Relaxed structures: In0.1875Al0.125Ga0.6875As/In0.125Al0.375Ga0.5As0.8125P0.1875 on GaAs(001)

Each layer is strained to the substrate's lattice, and an alloy is one quasirandom cell.

Bulk In0.125Al0.375Ga0.5As0.8125P0.1875, strained in its (001) plane (6 Al, 13 As, 8 Ga, 2 In and 3 P atoms), relaxed in r2SCAN+rVV10:
32
Lattice="7.9917 0 0 0 7.9917 0 0 0 11.3691" pbc="T T T"
In 0.01 0.007 0.708
Ga 3.989 7.99 0.711
Ga 0.045 3.993 0.752
Ga 3.954 3.997 0.752
P 2.007 3.989 2.139
As 5.987 3.989 2.141
As 2.107 0.011 2.211
As 5.889 0.008 2.204
Ga 2.032 5.943 3.512
Ga 5.917 2.014 3.6
Al 2.068 2.051 3.553
Ga 5.956 5.98 3.563
As 0.011 1.919 4.884
As 0.013 6.069 4.887
P 3.976 2.026 4.994
As 3.977 5.967 5
Al 0.007 0.001 6.38
Al 3.985 0.046 6.351
In 0.039 3.993 6.429
Ga 3.958 3.953 6.392
As 2.005 0.007 7.805
As 5.985 0.006 7.803
P 2.119 3.986 7.865
As 5.88 3.983 7.865
Al 2.036 2.039 9.204
Al 2.038 5.95 9.187
Ga 5.951 5.985 9.242
Al 5.965 1.999 9.256
As 0.019 2.11 10.573
As 0.016 5.889 10.572
As 3.983 1.998 10.687
As 3.976 5.993 10.685

A superlattice of the two layers (9 Al, 43 As, 31 Ga, 8 In and 5 P atoms), relaxed in r2SCAN:
96
Lattice="7.9917 0 0 0 7.9917 0 0 0 34.4928" pbc="T T T"
In 0.012 0.004 0.747
In 3.984 0.047 0.71
Ga 7.989 3.992 0.729
Ga 3.998 3.953 0.759
As 1.978 3.985 2.173
As 6.013 3.986 2.174
As 5.984 0.005 2.349
As 2.009 0.006 2.372
Ga 1.975 2.05 3.683
Ga 6.016 2.044 3.677
Ga 1.986 5.938 3.667
Ga 6.004 5.944 3.661
As 3.997 2.102 5.045
As 3.997 5.89 5.043
As 7.99 2.005 5.135
As 7.989 5.983 5.114
Ga 0 4 6.543
Ga 3.997 3.997 6.548
In 3.995 -0.001 6.558
Al 0 7.984 6.559
As 1.997 3.989 7.956
As 5.997 3.997 7.955
As 1.898 7.988 8.087
As 6.091 7.99 8.085
Al 1.98 2.036 9.431
Ga 6.013 2.045 9.431
Ga 1.981 5.942 9.429
Ga 6.012 5.946 9.429
As 3.996 2.076 10.812
As 3.998 5.92 10.813
As 0.002 2.103 10.859
As 7.991 5.893 10.86
Ga 3.997 3.999 12.306
In 4.006 0.002 12.375
In 7.984 0.002 12.379
Ga -0.001 3.998 12.377
As 2.026 3.999 13.769
As 5.967 4.002 13.771
As 2 0.001 13.996
As 5.994 0.002 14.023
Ga 2.02 2.062 15.282
Ga 5.974 2.078 15.298
Ga 2.014 5.933 15.289
Ga 5.979 5.92 15.305
As 3.988 2.043 16.737
As 0.009 2.134 16.658
As 0.008 5.866 16.679
As 3.99 5.951 16.738
Ga 3.996 0 18.097
In 7.99 0.014 18.135
Ga 0.049 3.988 18.224
Ga 3.95 3.997 18.212
As 2.116 0.014 19.616
As 5.875 0.011 19.628
P 2.009 3.986 19.598
As 5.984 3.987 19.593
Ga 2.035 5.954 20.943
Al 2.069 2.04 20.989
Ga 5.908 2.009 21.038
Ga 5.95 5.985 20.997
As 0.01 1.916 22.316
As 0.012 6.073 22.317
P 3.972 2.023 22.434
As 3.975 5.972 22.436
Al 0.006 0.002 23.808
Al 3.985 0.046 23.784
Ga 3.954 3.954 23.828
In 0.038 3.995 23.862
As 2.004 0.007 25.227
As 5.984 0.006 25.226
P 2.118 3.987 25.304
As 5.877 3.983 25.305
Al 2.038 2.03 26.632
Al 2.039 5.96 26.615
Al 5.961 1.988 26.686
Ga 5.947 5.995 26.673
As 0.02 2.092 27.993
As 0.018 5.905 27.993
As 3.981 1.975 28.12
As 3.973 6.015 28.118
In 0.018 0.007 29.526
Ga 0.045 3.993 29.51
Ga 3.953 3.997 29.511
Ga 3.986 7.989 29.563
P 2.005 3.985 30.883
As 5.989 3.99 30.881
As 5.908 0.009 31.049
As 2.092 0.006 31.075
Ga 2.015 5.886 32.315
Al 2.059 2.102 32.354
Ga 5.933 2.06 32.389
Ga 5.976 5.937 32.353
As 0.01 2.096 33.706
As 0.009 5.899 33.715
P 3.986 2.128 33.751
As 3.986 5.873 33.76
